Relaxed structures from a DFT study of Sb on Rh's site at the 1/2⟨110⟩ 60° dislocation in Rh (Fm-3m)

They can include metastable forms and reference structures, such as a clean host or a free molecule. Learned potentials proposed many of the starting structures, and made any amorphous part.

The defect in the dipole's cell (Rh629Sb), relaxed in PBEsol with the first 423 atoms held:
630
Lattice="40.6923 0 -0.6684 1.2043 26.2167 0.6924 0 0 8.0214" pbc="T T T"
Rh 19.523 1.009 -0.283
Rh 24.29 0.858 -0.246
Rh 25.884 3.016 -0.175
Rh 21.156 3.115 -0.21
Rh 22.783 5.244 -0.15
Rh 38.204 7.618 -0.202
Rh 30.61 3.037 -0.112
Rh 35.337 3.162 -0.056
Rh 27.461 5.187 -0.125
Rh 32.133 5.243 -0.098
Rh 36.815 5.379 -0.078
Rh 24.398 7.395 -0.107
Rh 29.011 7.377 -0.102
Rh 19.806 7.525 -0.113
Rh 33.62 7.463 -0.122
Rh 25.966 9.565 -0.075
Rh 21.406 9.667 -0.066
Rh 40.088 3.338 0.003
Rh 22.964 11.813 -0.026
Rh 23.121 18.385 0.141
Rh 2.021 7.829 0.24
Rh 22.22 22.829 0.285
Rh 23.88 24.935 0.37
Rh 0.868 5.543 0.703
Rh 2.701 1.299 0.774
Rh 7.524 1.367 0.937
Rh 4.237 3.482 0.891
Rh 17.13 1.117 1.041
Rh 12.33 1.321 1.006
Rh 9.119 3.534 1.036
Rh 40.47 7.722 1.049
Rh 21.91 0.917 1.071
Rh 23.523 3.05 1.142
Rh 18.78 3.206 1.115
Rh 13.991 3.427 1.091
Rh 5.761 5.64 1.101
Rh 28.246 3.013 1.191
Rh 25.124 5.201 1.198
Rh 29.797 5.202 1.227
Rh 20.435 5.313 1.179
Rh 34.471 5.305 1.249
Rh 15.682 5.508 1.171
Rh 10.679 5.668 1.161
Rh 22.096 7.448 1.227
Rh 26.704 7.371 1.234
Rh 31.317 7.41 1.23
Rh 35.918 7.533 1.186
Rh 17.535 7.624 1.223
Rh 13.092 7.872 1.235
Rh 32.972 3.09 1.255
Rh 37.709 3.246 1.306
Rh 39.172 5.462 1.281
Rh 8.712 7.89 1.279
Rh 23.683 9.601 1.267
Rh 28.251 9.561 1.252
Rh 19.139 9.757 1.275
Rh 14.644 9.988 1.295
Rh 10.167 10.113 1.344
Rh 25.233 11.763 1.299
Rh 20.701 11.896 1.32
Rh 16.198 12.118 1.341
Rh 4.257 7.856 1.431
Rh 5.706 10.07 1.444
Rh 7.198 12.293 1.428
Rh 11.697 12.292 1.371
Rh 22.263 14.033 1.359
Rh 17.765 14.255 1.383
Rh 13.247 14.443 1.402
Rh 8.709 14.504 1.432
Rh 19.325 16.389 1.43
Rh 14.805 16.59 1.442
Rh 2.382 25.305 1.436
Rh 2.685 12.212 1.54
Rh 4.172 14.444 1.496
Rh 5.676 16.668 1.478
Rh 10.244 16.691 1.451
Rh 20.916 18.511 1.486
Rh 16.405 18.732 1.489
Rh 7.199 18.879 1.478
Rh 11.812 18.861 1.483
Rh 22.987 20.644 1.546
Rh 18.137 20.854 1.539
Rh 4.077 21.012 1.474
Rh 13.427 21.012 1.526
Rh 8.749 21.069 1.501
Rh 5.6 23.218 1.488
Rh 7.151 25.407 1.544
Rh 1.209 9.975 1.613
Rh 19.818 22.943 1.608
Rh 15.054 23.141 1.586
Rh 10.326 23.24 1.551
Rh 11.919 25.398 1.622
Rh 21.478 25.03 1.687
Rh 16.687 25.248 1.658
Rh 0.304 1.219 2.051
Rh 1.797 3.434 2.077
Rh 5.11 1.342 2.204
Rh 9.931 1.367 2.315
Rh 6.673 3.512 2.323
Rh 3.327 5.594 2.303
Rh 24.29 0.858 2.428
Rh 19.523 1.009 2.391
Rh 14.732 1.227 2.363
Rh 16.392 3.313 2.441
Rh 11.568 3.517 2.406
Rh 25.884 3.016 2.499
Rh 21.156 3.115 2.464
Rh 22.783 5.244 2.524
Rh 27.461 5.187 2.549
Rh 18.073 5.403 2.511
Rh 13.223 5.612 2.504
Rh 8.193 5.663 2.482
Rh 38.204 7.618 2.472
Rh 30.61 3.037 2.562
Rh 35.337 3.162 2.617
Rh 32.133 5.243 2.576
Rh 36.815 5.379 2.596
Rh 24.398 7.395 2.567
Rh 29.011 7.377 2.572
Rh 19.806 7.525 2.561
Rh 33.62 7.463 2.552
Rh 15.296 7.746 2.563
Rh 10.905 7.923 2.589
Rh 25.966 9.565 2.599
Rh 21.406 9.667 2.608
Rh 16.886 9.868 2.619
Rh 22.964 11.813 2.648
Rh 40.088 3.338 2.677
Rh 6.492 7.859 2.666
Rh 7.936 10.096 2.723
Rh 12.404 10.082 2.652
Rh 18.446 12.002 2.666
Rh 13.949 12.223 2.691
Rh 9.446 12.31 2.731
Rh 20.013 14.139 2.709
Rh 15.511 14.36 2.73
Rh 4.946 12.263 2.812
Rh 6.442 14.485 2.795
Rh 10.978 14.492 2.751
Rh 21.568 16.268 2.755
Rh 17.072 16.499 2.775
Rh 7.96 16.694 2.798
Rh 12.528 16.655 2.783
Rh 23.121 18.385 2.815
Rh 18.676 18.633 2.826
Rh 4.893 18.845 2.82
Rh 14.114 18.809 2.823
Rh 9.506 18.885 2.816
Rh 6.413 21.054 2.822
Rh 3.238 23.165 2.794
Rh 4.764 25.371 2.82
Rh 2.021 7.829 2.913
Rh 3.464 10.04 2.855
Rh 20.527 20.749 2.879
Rh 15.775 20.943 2.871
Rh 11.086 21.055 2.852
Rh 17.43 23.051 2.935
Rh 7.963 23.243 2.859
Rh 12.687 23.206 2.908
Rh 9.538 25.418 2.928
Rh 22.22 22.829 2.959
Rh 23.88 24.935 3.044
Rh 19.08 25.14 3.009
Rh 14.3 25.339 2.979
Rh 2.701 1.299 3.447
Rh 0.868 5.543 3.376
Rh 7.524 1.367 3.611
Rh 4.237 3.482 3.565
Rh 21.91 0.917 3.744
Rh 17.13 1.117 3.714
Rh 12.33 1.321 3.679
Rh 9.119 3.534 3.71
Rh 40.47 7.722 3.722
Rh 23.523 3.05 3.816
Rh 18.78 3.206 3.788
Rh 13.991 3.427 3.765
Rh 15.682 5.508 3.845
Rh 5.761 5.64 3.775
Rh 10.679 5.668 3.835
Rh 28.247 3.013 3.864
Rh 32.972 3.09 3.929
Rh 25.124 5.201 3.871
Rh 29.797 5.202 3.901
Rh 20.435 5.313 3.852
Rh 34.471 5.305 3.923
Rh 22.096 7.448 3.901
Rh 26.704 7.371 3.908
Rh 31.317 7.41 3.904
Rh 35.918 7.533 3.86
Rh 17.535 7.624 3.897
Rh 13.092 7.872 3.909
Rh 23.683 9.601 3.941
Rh 28.251 9.561 3.926
Rh 19.139 9.757 3.949
Rh 37.709 3.246 3.98
Rh 39.172 5.462 3.955
Rh 8.712 7.89 3.953
Rh 14.644 9.988 3.969
Rh 10.167 10.113 4.018
Rh 25.233 11.763 3.972
Rh 20.7 11.896 3.994
Rh 16.198 12.118 4.015
Rh 11.697 12.292 4.044
Rh 22.263 14.033 4.033
Rh 4.257 7.856 4.105
Rh 5.706 10.07 4.117
Rh 7.198 12.293 4.102
Rh 17.765 14.255 4.057
Rh 13.247 14.443 4.076
Rh 8.709 14.504 4.106
Rh 19.325 16.389 4.104
Rh 14.805 16.59 4.116
Rh 10.244 16.691 4.125
Rh 4.077 21.012 4.148
Rh 2.382 25.305 4.11
Rh 2.685 12.212 4.213
Rh 4.172 14.444 4.17
Rh 5.676 16.668 4.152
Rh 20.916 18.511 4.16
Rh 16.405 18.732 4.162
Rh 7.199 18.879 4.152
Rh 11.812 18.861 4.156
Rh 22.987 20.644 4.22
Rh 18.137 20.854 4.213
Rh 13.427 21.012 4.2
Rh 8.749 21.069 4.175
Rh 5.6 23.218 4.161
Rh 10.326 23.24 4.225
Rh 7.151 25.407 4.217
Rh 1.209 9.975 4.286
Rh 19.818 22.943 4.282
Rh 15.054 23.141 4.26
Rh 16.687 25.248 4.332
Rh 11.919 25.398 4.295
Rh 21.478 25.03 4.36
Rh 0.304 1.219 4.725
Rh 1.797 3.434 4.751
Rh 5.11 1.342 4.877
Rh 14.732 1.227 5.036
Rh 9.931 1.367 4.989
Rh 6.672 3.512 4.996
Rh 3.327 5.594 4.977
Rh 24.29 0.858 5.102
Rh 19.523 1.009 5.065
Rh 21.156 3.115 5.138
Rh 16.392 3.313 5.115
Rh 11.568 3.517 5.079
Rh 38.204 7.618 5.146
Rh 25.884 3.016 5.173
Rh 30.61 3.037 5.236
Rh 22.783 5.244 5.198
Rh 27.461 5.187 5.223
Rh 32.133 5.243 5.25
Rh 18.073 5.403 5.184
Rh 13.223 5.612 5.177
Rh 8.193 5.663 5.156
Rh 24.398 7.395 5.241
Rh 29.011 7.377 5.246
Rh 19.806 7.525 5.234
Rh 33.62 7.463 5.226
Rh 15.296 7.746 5.237
Rh 35.337 3.162 5.291
Rh 40.088 3.338 5.35
Rh 36.815 5.379 5.27
Rh 6.492 7.859 5.34
Rh 10.905 7.923 5.263
Rh 25.966 9.565 5.272
Rh 21.406 9.667 5.282
Rh 16.886 9.868 5.293
Rh 12.404 10.082 5.325
Rh 22.964 11.813 5.321
Rh 18.446 12.002 5.34
Rh 7.936 10.096 5.397
Rh 13.949 12.223 5.365
Rh 9.446 12.31 5.404
Rh 20.013 14.139 5.382
Rh 15.511 14.36 5.403
Rh 10.978 14.492 5.425
Rh 21.568 16.268 5.429
Rh 17.072 16.499 5.448
Rh 3.464 10.04 5.529
Rh 4.946 12.263 5.486
Rh 6.442 14.485 5.469
Rh 7.96 16.694 5.472
Rh 12.528 16.655 5.456
Rh 23.121 18.385 5.488
Rh 18.676 18.633 5.5
Rh 4.893 18.845 5.494
Rh 14.114 18.809 5.497
Rh 9.506 18.885 5.49
Rh 15.775 20.943 5.544
Rh 6.413 21.054 5.496
Rh 11.086 21.055 5.526
Rh 3.238 23.165 5.468
Rh 7.963 23.243 5.533
Rh 4.764 25.371 5.494
Rh 2.021 7.829 5.587
Rh 20.527 20.749 5.552
Rh 22.22 22.829 5.633
Rh 17.43 23.051 5.608
Rh 12.687 23.206 5.582
Rh 9.538 25.418 5.602
Rh 23.88 24.935 5.718
Rh 19.08 25.14 5.682
Rh 14.3 25.339 5.653
Rh 0.868 5.543 6.05
Rh 2.701 1.299 6.121
Rh 4.237 3.482 6.239
Rh 7.524 1.367 6.284
Rh 21.91 0.917 6.418
Rh 17.13 1.117 6.388
Rh 12.33 1.321 6.353
Rh 13.991 3.427 6.438
Rh 9.119 3.534 6.383
Rh 5.761 5.64 6.449
Rh 40.47 7.722 6.396
Rh 23.523 3.05 6.489
Rh 28.247 3.013 6.538
Rh 18.78 3.206 6.462
Rh 25.124 5.201 6.545
Rh 20.435 5.313 6.526
Rh 15.682 5.508 6.518
Rh 10.679 5.668 6.509
Rh 35.918 7.533 6.533
Rh 32.972 3.09 6.603
Rh 29.797 5.202 6.575
Rh 34.471 5.305 6.596
Rh 39.172 5.462 6.629
Rh 22.096 7.448 6.574
Rh 26.704 7.371 6.581
Rh 31.317 7.41 6.577
Rh 17.535 7.624 6.571
Rh 8.712 7.89 6.627
Rh 13.092 7.872 6.583
Rh 23.683 9.601 6.614
Rh 28.251 9.561 6.599
Rh 19.139 9.757 6.622
Rh 14.644 9.988 6.643
Rh 25.233 11.763 6.646
Rh 37.709 3.246 6.654
Rh 10.167 10.113 6.691
Rh 20.701 11.896 6.667
Rh 16.198 12.118 6.689
Rh 11.697 12.292 6.718
Rh 22.263 14.033 6.706
Rh 17.765 14.255 6.731
Rh 4.257 7.856 6.778
Rh 5.706 10.071 6.791
Rh 7.198 12.293 6.775
Rh 4.172 14.444 6.843
Rh 13.247 14.443 6.75
Rh 8.709 14.504 6.78
Rh 19.325 16.389 6.778
Rh 14.805 16.59 6.79
Rh 5.676 16.668 6.826
Rh 10.244 16.691 6.799
Rh 20.916 18.511 6.834
Rh 16.405 18.732 6.836
Rh 7.199 18.879 6.826
Rh 11.812 18.861 6.83
Rh 4.077 21.012 6.821
Rh 8.749 21.069 6.848
Rh 5.6 23.218 6.835
Rh 2.382 25.305 6.784
Rh 2.685 12.212 6.887
Rh 22.987 20.644 6.893
Rh 18.137 20.854 6.886
Rh 13.427 21.012 6.874
Rh 15.054 23.141 6.934
Rh 10.326 23.24 6.898
Rh 7.151 25.407 6.891
Rh 1.209 9.975 6.96
Rh 19.818 22.943 6.956
Rh 21.478 25.03 7.035
Rh 16.687 25.248 7.006
Rh 11.919 25.398 6.969
Rh 0.304 1.219 7.398
Rh 1.797 3.434 7.424
Rh 5.11 1.342 7.551
Rh 14.732 1.227 7.71
Rh 9.931 1.367 7.662
Rh 6.672 3.512 7.67
Rh 3.327 5.594 7.651
Rh 16.392 3.313 7.788
Rh 11.568 3.517 7.753
Rh 8.193 5.663 7.829
Rh 18.073 5.403 7.858
Rh 13.223 5.612 7.851
Rh 15.296 7.746 7.911
Rh 10.905 7.924 7.936
Rh 6.492 7.859 8.014
Rh 16.886 9.868 7.967
Rh 12.404 10.082 7.999
Rh 18.446 12.002 8.014
Rh 13.949 12.223 8.038
Rh 7.936 10.096 8.07
Rh 9.446 12.31 8.078
Rh 20.013 14.139 8.057
Rh 15.511 14.36 8.078
Rh 6.442 14.485 8.143
Rh 10.978 14.492 8.1
Rh 21.568 16.268 8.102
Rh 17.072 16.499 8.123
Rh 7.96 16.694 8.146
Rh 12.528 16.655 8.131
Rh 3.238 23.165 8.142
Rh 3.464 10.04 8.202
Rh 4.946 12.263 8.16
Rh 18.676 18.633 8.174
Rh 4.893 18.845 8.168
Rh 14.114 18.809 8.171
Rh 9.506 18.885 8.164
Rh 20.527 20.749 8.227
Rh 15.775 20.943 8.219
Rh 6.413 21.054 8.171
Rh 11.086 21.055 8.2
Rh 7.963 23.243 8.207
Rh 4.764 25.371 8.168
Rh 17.43 23.051 8.283
Rh 12.687 23.206 8.256
Rh 14.3 25.339 8.327
Rh 9.538 25.418 8.276
Rh 19.08 25.14 8.357
Rh 39.641 9.875 -0.3
Rh 29.055 0.854 -0.174
Rh 35.099 9.696 -0.169
Rh 36.583 11.937 -0.231
Rh 33.528 14.033 -0.158
Rh 33.827 0.949 -0.063
Rh 30.534 9.586 -0.101
Rh 27.502 11.75 -0.055
Rh 32.038 11.806 -0.117
Rh 30.504 16.186 -0.055
Rh 38.599 1.123 0.006
Rh 24.514 13.963 0.007
Rh 29.013 13.962 -0.048
Rh 26.043 16.141 0.037
Rh 31.939 18.42 -0.022
Rh 27.493 18.365 0.106
Rh 25.526 20.587 0.217
Rh 30.424 20.628 0.272
Rh 27.085 22.724 0.34
Rh 28.679 24.895 0.434
Rh 31.949 22.799 0.453
Rh 33.505 24.957 0.595
Rh 35.37 20.743 0.661
Rh 36.831 22.932 0.704
Rh 38.301 25.131 0.699
Rh 40.094 20.878 0.782
Rh 41.568 23.094 0.763
Rh 40.328 14.304 0.942
Rh 38.717 18.638 0.908
Rh 38.848 12.039 1.03
Rh 37.272 16.37 1.003
Rh 26.67 0.841 1.119
Rh 37.375 9.776 1.11
Rh 35.798 14.101 1.096
Rh 31.445 0.886 1.225
Rh 32.817 9.632 1.208
Rh 34.31 11.866 1.171
Rh 31.26 13.978 1.244
Rh 32.736 16.184 1.214
Sb 34.192 18.473 1.158
Rh 36.21 1.033 1.31
Rh 29.77 11.772 1.257
Rh 26.765 13.944 1.322
Rh 28.274 16.16 1.334
Rh 23.807 16.173 1.4
Rh 29.714 18.399 1.398
Rh 1.116 16.554 1.547
Rh 25.305 18.33 1.465
Rh 2.594 18.791 1.497
Rh 28.005 20.595 1.573
Rh 24.639 22.739 1.644
Rh 32.801 20.691 1.708
Rh 29.525 22.754 1.722
Rh 26.276 24.891 1.734
Rh 31.092 24.923 1.833
Rh 34.401 22.818 1.962
Rh 35.901 25.035 1.996
Rh 37.743 20.799 2.097
Rh 39.2 23.011 2.074
Rh 40.692 25.223 2.069
Rh 40.996 18.721 2.194
Rh 41.112 12.135 2.287
Rh 39.535 16.473 2.271
Rh 36.46 18.53 2.317
Rh 39.641 9.875 2.373
Rh 36.583 11.937 2.44
Rh 38.061 14.206 2.352
Rh 29.055 0.853 2.5
Rh 35.099 9.695 2.504
Rh 33.528 14.033 2.518
Rh 35.018 16.225 2.455
Rh 33.827 0.949 2.611
Rh 30.534 9.584 2.573
Rh 27.502 11.75 2.619
Rh 32.037 11.804 2.559
Rh 29.013 13.963 2.628
Rh 30.501 16.184 2.617
Rh 38.6 1.124 2.68
Rh 24.514 13.963 2.68
Rh 26.044 16.141 2.71
Rh 31.902 18.419 2.712
Rh 3.395 16.62 2.843
Rh 27.494 18.364 2.779
Rh 1.743 20.951 2.8
Rh 1.903 14.383 2.884
Rh 25.524 20.588 2.891
Rh 30.415 20.627 2.951
Rh 27.084 22.725 3.013
Rh 31.957 22.792 3.144
Rh 28.679 24.894 3.108
Rh 33.506 24.958 3.27
Rh 35.349 20.712 3.352
Rh 36.812 22.917 3.374
Rh 41.568 23.094 3.437
Rh 38.301 25.131 3.373
Rh 40.093 20.879 3.456
Rh 40.328 14.303 3.614
Rh 38.717 18.636 3.581
Rh 38.849 12.037 3.703
Rh 37.272 16.371 3.682
Rh 26.67 0.841 3.793
Rh 37.375 9.777 3.786
Rh 34.308 11.859 3.845
Rh 35.8 14.087 3.78
Rh 34.18 18.416 3.847
Rh 31.444 0.886 3.899
Rh 32.817 9.631 3.883
Rh 29.768 11.769 3.931
Rh 31.267 13.989 3.918
Rh 32.748 16.21 3.884
Rh 36.21 1.032 3.984
Rh 26.765 13.944 3.996
Rh 28.272 16.157 4.008
Rh 23.807 16.173 4.074
Rh 25.305 18.33 4.14
Rh 29.696 18.406 4.087
Rh 1.118 16.554 4.221
Rh 2.595 18.791 4.172
Rh 27.995 20.597 4.248
Rh 24.639 22.74 4.318
Rh 32.855 20.664 4.388
Rh 29.521 22.751 4.396
Rh 26.276 24.89 4.408
Rh 31.091 24.919 4.506
Rh 34.402 22.815 4.634
Rh 39.194 23.009 4.746
Rh 35.902 25.033 4.67
Rh 40.691 25.222 4.743
Rh 37.734 20.791 4.769
Rh 39.54 16.467 4.942
Rh 40.987 18.721 4.869
Rh 39.642 9.874 5.047
Rh 41.113 12.135 4.961
Rh 38.068 14.203 5.023
Rh 36.442 18.526 4.995
Rh 36.581 11.943 5.115
Rh 35.012 16.265 5.117
Rh 29.055 0.854 5.173
Rh 30.534 9.586 5.247
Rh 35.099 9.693 5.179
Rh 32.037 11.809 5.232
Rh 33.528 14.036 5.192
Rh 33.827 0.949 5.285
Rh 27.502 11.751 5.293
Rh 29.015 13.963 5.301
Rh 30.506 16.189 5.291
Rh 31.949 18.413 5.329
Rh 38.599 1.124 5.353
Rh 24.514 13.963 5.354
Rh 26.042 16.141 5.385
Rh 3.396 16.62 5.517
Rh 27.498 18.364 5.456
Rh 1.743 20.95 5.473
Rh 1.903 14.383 5.558
Rh 25.52 20.588 5.565
Rh 30.428 20.62 5.622
Rh 27.082 22.725 5.688
Rh 31.953 22.785 5.808
Rh 28.679 24.895 5.782
Rh 33.505 24.957 5.942
Rh 35.344 20.712 6.009
Rh 38.301 25.131 6.046
Rh 40.095 20.88 6.13
Rh 36.814 22.917 6.05
Rh 41.568 23.093 6.11
Rh 38.722 18.637 6.243
Rh 40.329 14.303 6.29
Rh 37.276 16.363 6.343
Rh 38.849 12.037 6.378
Rh 35.802 14.091 6.438
Rh 26.67 0.841 6.467
Rh 37.375 9.777 6.457
Rh 34.309 11.862 6.518
Rh 34.203 18.419 6.483
Rh 31.445 0.886 6.574
Rh 32.817 9.632 6.556
Rh 29.768 11.77 6.604
Rh 31.266 13.993 6.593
Rh 32.752 16.217 6.559
Rh 36.21 1.033 6.658
Rh 26.765 13.944 6.67
Rh 23.806 16.173 6.748
Rh 28.272 16.156 6.682
Rh 29.707 18.399 6.747
Rh 25.303 18.33 6.813
Rh 2.593 18.791 6.843
Rh 1.118 16.554 6.896
Rh 28.003 20.596 6.92
Rh 32.855 20.678 7.05
Rh 24.639 22.739 6.992
Rh 29.524 22.753 7.068
Rh 26.276 24.891 7.082
Rh 31.088 24.926 7.177
Rh 34.403 22.823 7.31
Rh 35.901 25.034 7.342
Rh 37.742 20.798 7.444
Rh 39.201 23.013 7.419
Rh 40.693 25.224 7.416
Rh 40.995 18.721 7.543
Rh 41.112 12.135 7.635
Rh 39.536 16.473 7.617
Rh 36.498 18.526 7.628
Rh 38.063 14.205 7.699
Rh 35.025 16.243 7.773
Rh 1.743 20.951 8.148
Rh 1.903 14.383 8.232
Rh 3.395 16.62 8.191
